Relaxed surfaces of Nb5As4 (I4/m)

Miller indices refer to the conventional cell with roughly a = 9.8 Å, c = 3.5 Å. A slab's termination, or an adsorbate's site, needn't be the most stable one. Unless it was free, the lattice is the bulk crystal's, which may come from another functional.

A (110) slab (8 As and 10 Nb atoms), relaxed in PBEsol:
18
Lattice="3.4018 0 0 1.7009 6.9467 0 0 0 26.4055" pbc="T T F"
As 1.701 5.348 7.404
Nb 1.701 0.381 7.632
As 3.402 2.309 8.099
Nb 3.402 4.602 9.294
Nb 1.701 6.913 9.712
Nb 1.701 2.251 10.171
As 1.701 4.582 11.342
Nb 3.402 6.477 11.985
As 3.402 1.574 12.06
As 3.402 5.372 14.346
Nb 3.402 0.47 14.421
As 1.701 2.365 15.064
Nb 1.701 4.696 16.235
Nb 1.701 0.033 16.694
Nb 3.402 2.345 17.112
As 3.402 4.638 18.306
Nb 1.701 6.566 18.773
As 1.701 1.599 19.002

A (210) slab (20 As and 25 Nb atoms), relaxed in PBEsol:
45
Lattice="3.4018 0 0 0 21.9674 0 0 0 28.1383" pbc="T T F"
Nb 0 19.678 7.553
As 1.701 21.659 7.593
As 1.701 17.741 7.937
Nb 0 0.111 9.543
As 0 14.977 9.547
Nb 1.701 12.988 9.674
Nb 1.701 19.891 9.717
As 0 11.027 10.047
Nb 0 17.543 9.962
As 1.701 0.181 11.51
Nb 1.701 15.547 11.528
As 1.701 8.266 11.745
Nb 0 13.21 11.777
Nb 0 6.279 11.945
As 1.701 18.131 11.925
Nb 0 20.133 12.01
Nb 1.701 10.846 12.062
As 1.701 4.356 12.409
As 0 15.446 13.532
Nb 0 8.898 13.706
As 0 11.477 13.993
As 0 1.704 14.145
Nb 1.701 6.59 14.069
Nb 1.701 13.468 14.072
Nb 1.701 21.68 14.066
Nb 0 4.282 14.432
As 0 19.702 14.607
As 1.701 8.825 15.729
Nb 1.701 2.334 16.076
Nb 0 15.015 16.129
Nb 0 6.901 16.193
As 1.701 17.017 16.214
As 1.701 4.914 16.393
Nb 0 21.938 16.362
As 1.701 12.999 16.628
Nb 1.701 19.601 16.61
As 0 2.153 18.091
Nb 0 17.605 18.176
Nb 1.701 15.257 18.422
Nb 1.701 0.193 18.464
Nb 0 13.069 18.595
As 0 20.171 18.591
As 1.701 17.407 20.201
As 1.701 13.489 20.545
Nb 0 15.47 20.586

A (120) slab (20 As and 25 Nb atoms), relaxed in PBEsol:
45
Lattice="3.4018 0 0 0 21.9674 0 0 0 29.0207" pbc="T T F"
As 0 21.097 7.473
Nb 1.701 0.981 8.22
Nb 1.701 19.948 9.089
As 0 2.651 9.274
As 1.701 5.814 9.562
Nb 0 21.875 10.123
Nb 0 7.624 10.399
As 0 19.18 10.904
Nb 0 4.493 11.098
Nb 1.701 1.947 11.222
As 1.701 9.312 11.458
As 0 12.484 11.824
Nb 1.701 6.574 12.236
Nb 1.701 20.752 12.18
Nb 1.701 14.275 12.66
As 0 0.727 12.83
As 1.701 3.848 13.036
Nb 1.701 11.144 13.335
Nb 0 8.616 13.401
As 0 15.945 13.741
As 1.701 18.997 14.073
Nb 0 5.438 14.264
Nb 0 13.18 14.51
Nb 0 20.923 14.756
As 1.701 7.364 14.948
As 0 10.416 15.28
Nb 0 17.745 15.62
Nb 1.701 15.217 15.686
As 1.701 0.546 15.985
As 0 3.667 16.191
Nb 1.701 12.086 16.36
Nb 1.701 5.608 16.841
Nb 1.701 19.786 16.785
As 0 13.877 17.197
As 1.701 17.049 17.563
Nb 1.701 2.446 17.799
Nb 0 21.868 17.923
As 0 7.181 18.117
Nb 0 18.737 18.622
Nb 0 4.486 18.898
As 1.701 20.547 19.459
As 0 1.743 19.747
Nb 1.701 6.413 19.932
Nb 1.701 3.413 20.801
As 0 5.264 21.548
